Relaxed structures: amorphous BaZrO3 on 4H-SiC

The learned potential PET-MAD made the insulator by melting and quenching. DFT then relaxed each cell, the stacks only partly.

A periodic stack with two interfaces, and hydrogen caps where the channel is cut (Ba18C120H24O66Si120Zr18), relaxed in r2SCAN:
366
Lattice="9.2284 5.328 0 -9.2284 5.328 0 0 0 49.3628" pbc="T T T"
Si -3.061 5.335 0.011
Si -6.153 5.35 -0.004
Si -1.529 8.008 -0.002
Si 1.512 7.984 0.048
Si 3.068 5.285 0.056
Si 9.183 5.351 0.052
C -0.018 1.787 0.626
C 3.074 1.779 0.6
C -7.698 4.445 0.603
C -4.613 4.448 0.593
C -1.536 4.444 0.611
C 1.527 4.423 0.628
C 4.61 4.425 0.628
C 7.667 4.444 0.626
C -3.062 7.099 0.626
C -0.002 7.101 0.624
C 3.075 7.105 0.599
C 6.146 7.106 0.597
Si -0.005 1.781 2.508
Si 3.074 1.778 2.498
Si -7.691 4.441 2.517
Si -4.611 4.443 2.51
Si -1.537 4.44 2.509
Si 1.535 4.431 2.51
Si 4.616 4.434 2.51
Si 7.681 4.442 2.509
Si -3.073 7.102 2.515
Si -0.001 7.102 2.519
Si 3.077 7.103 2.516
Si 6.153 7.102 2.497
C -1.538 0.888 3.142
C 1.538 0.888 3.142
C -6.152 3.552 3.142
C -3.076 3.552 3.142
C 0 3.552 3.142
C 3.076 3.552 3.142
C 6.152 3.552 3.142
C -4.614 6.216 3.142
C -1.538 6.216 3.142
C 1.538 6.216 3.142
C 4.614 6.216 3.142
C 0 8.88 3.142
Si -1.538 0.888 5.036
Si 1.538 0.888 5.036
Si -6.152 3.552 5.036
Si -3.076 3.552 5.036
Si 0 3.552 5.036
Si 3.076 3.552 5.036
Si 6.152 3.552 5.036
Si -4.614 6.216 5.036
Si -1.538 6.216 5.036
Si 1.538 6.216 5.036
Si 4.614 6.216 5.036
Si 0 8.88 5.036
C -3.076 1.776 5.666
C 0 1.776 5.666
C 3.076 1.776 5.666
C -7.69 4.44 5.666
C -4.614 4.44 5.666
C -1.538 4.44 5.666
C 1.538 4.44 5.666
C 4.614 4.44 5.666
C 7.69 4.44 5.666
C -3.076 7.104 5.666
C 0 7.104 5.666
C 3.076 7.104 5.666
Si -3.076 1.776 7.554
Si 0 1.776 7.554
Si 3.076 1.776 7.554
Si -7.69 4.44 7.554
Si -4.614 4.44 7.554
Si -1.538 4.44 7.554
Si 1.538 4.44 7.554
Si 4.614 4.44 7.554
Si 7.69 4.44 7.554
Si -3.076 7.104 7.554
Si 0 7.104 7.554
Si 3.076 7.104 7.554
C 0 0 8.178
C -4.614 2.664 8.178
C -1.538 2.664 8.178
C 1.538 2.664 8.178
C 4.614 2.664 8.178
C -6.152 5.328 8.178
C -3.076 5.328 8.178
C 0 5.328 8.178
C 3.076 5.328 8.178
C 6.152 5.328 8.178
C -1.538 7.992 8.178
C 1.538 7.992 8.178
Si 0 0 10.071
Si -4.614 2.664 10.071
Si -1.538 2.664 10.071
Si 1.538 2.664 10.071
Si 4.614 2.664 10.071
Si -6.152 5.328 10.071
Si -3.076 5.328 10.071
Si 0 5.328 10.071
Si 3.076 5.328 10.071
Si 6.152 5.328 10.071
Si -1.538 7.992 10.071
Si 1.538 7.992 10.071
C -3.076 1.776 10.702
C 0 1.776 10.702
C 3.076 1.776 10.702
C -7.69 4.44 10.702
C -4.614 4.44 10.702
C -1.538 4.44 10.702
C 1.538 4.44 10.702
C 4.614 4.44 10.702
C 7.69 4.44 10.702
C -3.076 7.104 10.702
C 0 7.104 10.702
C 3.076 7.104 10.702
H -3.076 1.776 11.772
H 0 1.776 11.772
H 3.076 1.776 11.772
H -7.69 4.44 11.772
H -4.614 4.44 11.772
H -1.538 4.44 11.772
H 1.538 4.44 11.772
H 4.614 4.44 11.772
H 7.69 4.44 11.772
H -3.076 7.104 11.772
H 0 7.104 11.772
H 3.076 7.104 11.772
H -3.076 1.776 15.632
H 0 1.776 15.632
H 3.076 1.776 15.632
H -7.69 4.44 15.632
H -4.614 4.44 15.632
H -1.538 4.44 15.632
H 1.538 4.44 15.632
H 4.614 4.44 15.632
H 7.69 4.44 15.632
H -3.076 7.104 15.632
H 0 7.104 15.632
H 3.076 7.104 15.632
C -3.076 1.776 16.702
C 0 1.776 16.702
C 3.076 1.776 16.702
C -7.69 4.44 16.702
C -4.614 4.44 16.702
C -1.538 4.44 16.702
C 1.538 4.44 16.702
C 4.614 4.44 16.702
C 7.69 4.44 16.702
C -3.076 7.104 16.702
C 0 7.104 16.702
C 3.076 7.104 16.702
Si 0 0 17.333
Si -4.614 2.664 17.333
Si -1.538 2.664 17.333
Si 1.538 2.664 17.333
Si 4.614 2.664 17.333
Si -6.152 5.328 17.333
Si -3.076 5.328 17.333
Si 0 5.328 17.333
Si 3.076 5.328 17.333
Si 6.152 5.328 17.333
Si -1.538 7.992 17.333
Si 1.538 7.992 17.333
C 0 0 19.227
C -4.614 2.664 19.227
C -1.538 2.664 19.227
C 1.538 2.664 19.227
C 4.614 2.664 19.227
C -6.152 5.328 19.227
C -3.076 5.328 19.227
C 0 5.328 19.227
C 3.076 5.328 19.227
C 6.152 5.328 19.227
C -1.538 7.992 19.227
C 1.538 7.992 19.227
Si -3.076 1.776 19.85
Si 0 1.776 19.85
Si 3.076 1.776 19.85
Si -7.69 4.44 19.85
Si -4.614 4.44 19.85
Si -1.538 4.44 19.85
Si 1.538 4.44 19.85
Si 4.614 4.44 19.85
Si 7.69 4.44 19.85
Si -3.076 7.104 19.85
Si 0 7.104 19.85
Si 3.076 7.104 19.85
C -3.076 1.776 21.738
C 0 1.776 21.738
C 3.076 1.776 21.738
C -7.69 4.44 21.738
C -4.614 4.44 21.738
C -1.538 4.44 21.738
C 1.538 4.44 21.738
C 4.614 4.44 21.738
C 7.69 4.44 21.738
C -3.076 7.104 21.738
C 0 7.104 21.738
C 3.076 7.104 21.738
Si -1.538 0.888 22.369
Si 1.538 0.888 22.369
Si -6.152 3.552 22.369
Si -3.076 3.552 22.369
Si 0 3.552 22.369
Si 3.076 3.552 22.369
Si 6.152 3.552 22.369
Si -4.614 6.216 22.369
Si -1.538 6.216 22.369
Si 1.538 6.216 22.369
Si 4.614 6.216 22.369
Si 0 8.88 22.369
C -1.538 0.888 24.262
C 1.538 0.888 24.262
C -6.152 3.552 24.262
C -3.076 3.552 24.262
C 0 3.552 24.262
C 3.076 3.552 24.262
C 6.152 3.552 24.262
C -4.614 6.216 24.262
C -1.538 6.216 24.262
C 1.538 6.216 24.262
C 4.614 6.216 24.262
C 0 8.88 24.262
Si 0.005 7.115 24.831
Si -3.073 1.776 24.917
Si 0.007 1.767 24.942
Si -4.62 4.44 24.892
Si -1.548 4.437 24.866
Si 1.555 4.434 24.873
Si 4.617 4.449 24.921
Si -6.152 7.102 24.905
Si -3.086 7.104 24.891
Si 3.088 7.1 24.913
Si -1.545 9.759 24.933
Si 1.535 9.767 24.909
C 0.027 7.108 26.705
C -3.064 1.797 26.81
C -4.625 4.434 26.758
C -1.545 4.446 26.82
C 1.568 4.431 26.835
C 4.614 4.457 26.813
C -6.137 7.11 26.774
C -3.087 7.09 26.751
C 3.093 7.09 26.807
C -1.549 9.725 26.84
C 1.524 9.757 26.787
C 0.023 1.772 26.862
Si 0.021 5.336 26.997
Si -4.623 2.686 27.432
Si -6.167 5.33 27.375
Si -3.133 5.348 27.42
Si -1.538 7.894 27.417
Si -4.592 7.996 27.418
Si 1.555 7.983 27.405
Si 1.593 2.641 27.512
Si -1.514 2.653 27.476
Si 3.107 5.341 27.522
Si 6.157 5.342 27.453
Si -0.012 10.618 27.505
O 4.694 2.748 29.03
O -6.163 5.333 28.991
O -3.222 5.281 29.038
O -1.418 7.5 28.97
O 1.505 7.818 29.005
O -4.678 2.744 29.095
O -1.573 2.759 29.112
O 1.8 2.759 29.122
O 6.16 5.509 29.086
O -0.064 10.57 29.108
O 3.083 5.311 29.192
Zr -3.038 1.878 30.338
Zr -4.784 4.89 30.402
Ba -0.911 5.321 30.404
Zr 3.53 3.564 30.494
Zr 2.657 7.283 30.576
Ba -1.676 9.203 30.652
Ba 1.297 0.955 30.911
O -6.271 3.808 31.314
O -5.163 6.589 31.333
O -3.2 3.748 31.387
O 4.445 6.596 31.416
O 1.271 6.477 31.648
O 2.133 3.325 31.843
O 5.108 3.952 31.832
O 7.136 6.24 31.763
O -1.962 5.833 32.82
Zr 5.33 5.669 33.067
Zr -2.769 4.091 33.441
Ba -4.039 7.289 33.467
Ba 1.274 4.953 33.725
O -3.543 2.185 33.959
O 3.817 5.356 34.3
O -4.11 4.922 34.598
O 6.731 5.087 34.63
O -1.362 3.484 34.808
Ba 3.564 8.004 35.437
Zr -2.041 1.601 35.487
O 1.038 6.717 35.829
Ba -0.461 8.957 36.256
O -0.455 0.943 36.48
Ba 4.856 4.369 36.644
Ba -2.547 5.279 36.846
O 2.21 4.067 36.894
O 5.811 7.122 36.887
O -2.703 7.763 36.949
O -7.093 4.266 37.039
Ba 1.747 1.555 37.469
Zr 1.389 5.747 37.475
O -0.374 5.434 38.314
O 2.778 7.034 38.303
Zr 2.124 8.96 38.908
O 0.22 8.776 39.099
O 4.908 4.276 39.332
O -6.374 5.55 39.41
O -3.242 4.938 39.465
Ba 5.071 6.846 39.509
Ba -2.193 7.767 39.603
Ba -0.777 3.865 40.202
O 1.79 3.731 40.581
Zr -4.778 5.232 40.602
O -5.649 3.366 40.716
Zr 3.726 3.814 40.868
O -4.654 7.222 41.088
O 3.813 5.638 41.68
O -2.408 2.82 42.324
O -2.474 8.133 42.272
O -0.793 5.371 42.352
O -3.912 5.256 42.736
Ba 4.251 7.685 43.038
Ba 1.578 4.74 43.097
O 3.598 3.153 43.16
Zr -4.018 7.366 43.201
Zr -2.105 4.354 43.426
Ba -0.579 7.944 43.639
O -0.4 3.689 44.786
O -3.039 8.577 44.895
O 2.962 6.108 44.986
O 0.296 9.968 45.078
O -3.112 3.627 45.299
O -1.717 6.072 45.298
O -4.555 6.348 45.351
O 3.031 8.893 45.584
Ba 7.39 6.105 45.861
Ba 3.045 3.323 45.98
Zr -4.57 4.589 46.285
Zr -1.186 4.373 46.447
Zr -2.906 7.396 46.425
Zr 1.342 9.813 46.636
Zr 3.063 6.976 46.681
O 1.485 2.606 47.684
O -4.673 2.735 47.675
O -1.563 2.766 47.689
O -6.158 5.278 47.68
O -3.059 5.323 47.667
O 0.012 5.32 47.716
O 6.055 5.337 47.685
O -4.471 7.91 47.726
O -1.512 7.996 47.727
O 1.502 7.989 47.688
O 3.042 5.324 47.769
O 9.188 5.333 47.769
Si 1.515 2.648 49.281
Si -1.545 2.667 49.333
Si 6.122 5.322 49.283
Si -4.598 2.668 49.357
Si 0.017 5.323 49.357
Si -4.599 7.982 49.358
